Relaxed surfaces of Sc7B2N5H2 (P3m1)

Miller indices refer to the conventional cell with roughly a = 3.2 Å, c = 19.5 Å. A slab's termination, or an adsorbate's site, needn't be the most stable one. Unless it was free, the lattice is the bulk crystal's, which may come from another functional.

A (10-13) slab (10 B, 10 H, 25 N and 35 Sc atoms), relaxed in r2SCAN with the first 39 atoms held:
80
Lattice="3.1755 0 0 1.5877 21.1813 0 0 0 29.4068" pbc="T T F"
N 3.175 5.638 11.682
B 1.588 17.745 11.825
Sc 1.588 4.088 12.022
Sc 3.175 15.785 11.992
N 3.175 2.521 12.354
Sc 3.175 12.317 12.516
Sc 1.588 1 12.706
N 1.588 10.791 12.866
N 1.588 20.585 13.027
Sc 3.175 9.2 13.188
H 3.175 14.282 13.347
Sc 3.175 19.093 13.391
N 1.588 7.682 13.542
B 1.588 17.04 13.518
H 1.588 12.903 13.759
Sc 3.175 6.108 13.871
N 1.588 4.566 14.215
B 3.175 16.674 14.358
Sc 1.588 14.713 14.525
Sc 3.175 3.017 14.555
N 1.588 1.45 14.887
Sc 1.588 11.246 15.049
Sc 1.588 21.11 15.239
N 3.175 9.72 15.399
N 3.175 19.514 15.559
Sc 1.588 8.129 15.721
H 1.588 13.211 15.88
Sc 1.588 18.021 15.924
N 3.175 6.611 16.075
B 3.175 15.969 16.051
H 3.175 11.832 16.292
Sc 1.588 5.037 16.404
N 3.175 3.495 16.747
B 1.588 15.603 16.891
Sc 1.588 1.946 17.087
Sc 3.175 13.642 17.057
N 3.175 0.379 17.42
Sc 3.175 10.174 17.581
Sc 3.175 20.039 17.772
Sc 3.175 14.341 7.598
N 1.588 12.948 7.779
H 3.175 16.597 8.008
Sc 3.175 11.326 8.234
N 1.588 9.839 8.512
H 1.588 15.088 8.681
Sc 3.175 8.263 8.885
N 1.588 6.718 9.192
Sc 1.588 16.887 9.442
Sc 3.175 5.187 9.553
N 1.588 3.6 9.872
Sc 1.588 13.46 10.021
Sc 3.175 2.107 10.22
N 3.175 11.836 10.319
N 1.588 0.477 10.542
Sc 1.588 10.298 10.684
H 1.588 15.405 10.792
Sc 1.588 20.228 10.832
N 3.175 8.736 10.993
B 3.175 18.065 11.039
H 3.175 13.951 11.26
Sc 1.588 7.193 11.354
N 1.588 8.646 17.805
N 1.588 18.491 18.118
Sc 3.175 7.061 18.181
H 3.175 12.165 18.415
Sc 3.175 16.962 18.421
N 1.588 5.543 18.546
B 1.588 14.955 18.586
Sc 3.175 3.978 18.875
H 1.588 10.767 18.941
N 1.588 2.435 19.231
B 3.175 14.595 19.398
Sc 3.175 0.902 19.548
Sc 1.588 12.633 19.525
N 3.175 20.529 19.923
Sc 1.588 19.045 20.223
N 3.175 17.468 20.63
Sc 1.588 16.084 20.896
B 3.175 13.926 21.157
B 1.588 13.787 21.584

A (0001) slab (2 B, 2 H, 5 N and 7 Sc atoms), relaxed in r2SCAN with the first 8 atoms held:
16
Lattice="3.1755 0 0 -1.5877 2.75 0 0 0 33.2982" pbc="T T F"
Sc 0 0 11.897
N 1.588 0.917 13.13
Sc 0 1.833 14.475
N 0 0 15.739
Sc 1.588 0.917 17.053
N 0 1.833 18.348
Sc 0 0 19.634
N 1.588 0.917 20.956
H 1.588 0.917 7.3
Sc 0 0 8.352
B 1.588 0.917 10.039
B 0 1.833 10.041
Sc 0 1.833 22.201
N 0 0 23.576
Sc 1.588 0.917 24.793
H 0 0 25.998

A (10-12) slab (8 B, 8 H, 20 N and 28 Sc atoms), relaxed in r2SCAN with the first 30 atoms held:
64
Lattice="3.1755 0 0 0 20.2691 0 0 0 28.1556" pbc="T T F"
Sc 0 3.408 11.7
N 0 10.142 11.694
Sc 0 17.241 11.79
N 1.588 1.864 12.217
Sc 1.588 8.622 12.218
Sc 0 13.866 12.744
Sc 0 0.429 12.765
N 0 7.135 12.751
B 1.588 18.677 13.148
Sc 1.588 5.64 13.282
N 1.588 12.396 13.282
H 0 15.92 13.323
N 0 4.127 13.808
Sc 0 10.858 13.8
H 1.588 14.603 13.904
B 0 18.419 14.027
Sc 1.588 2.661 14.347
N 1.588 9.396 14.341
Sc 1.588 16.495 14.437
N 0 1.118 14.864
Sc 0 7.876 14.864
N 1.588 6.389 15.398
Sc 1.588 13.12 15.391
Sc 1.588 19.952 15.412
B 0 17.931 15.795
Sc 0 4.894 15.929
N 0 11.65 15.929
H 1.588 15.174 15.97
Sc 1.588 10.111 16.447
N 1.588 3.381 16.454
Sc 0 15.259 7.613
H 0 17.513 7.662
N 1.588 13.896 7.954
Sc 0 12.351 8.619
H 1.588 16.116 8.613
N 1.588 10.911 9.086
Sc 1.588 18.022 9.126
Sc 0 9.393 9.649
N 1.588 7.908 10.148
Sc 1.588 14.692 10.13
N 0 13.116 10.628
B 0 19.17 10.566
Sc 0 6.403 10.69
H 1.588 16.682 10.661
N 1.588 4.903 11.197
Sc 1.588 11.636 11.182
H 0 15.328 11.293
B 1.588 19.127 11.345
B 1.588 17.693 16.641
H 0 13.912 16.673
Sc 0 1.922 16.965
N 0 8.63 16.951
Sc 0 15.838 17.098
N 1.588 0.436 17.522
Sc 1.588 7.121 17.455
N 0 5.629 17.996
Sc 0 19.248 17.975
B 1.588 17.252 18.445
Sc 1.588 4.148 18.507
N 0 2.649 19.065
B 0 17.152 19.204
Sc 1.588 1.204 19.551
N 0 19.932 20.126
Sc 1.588 18.522 20.537
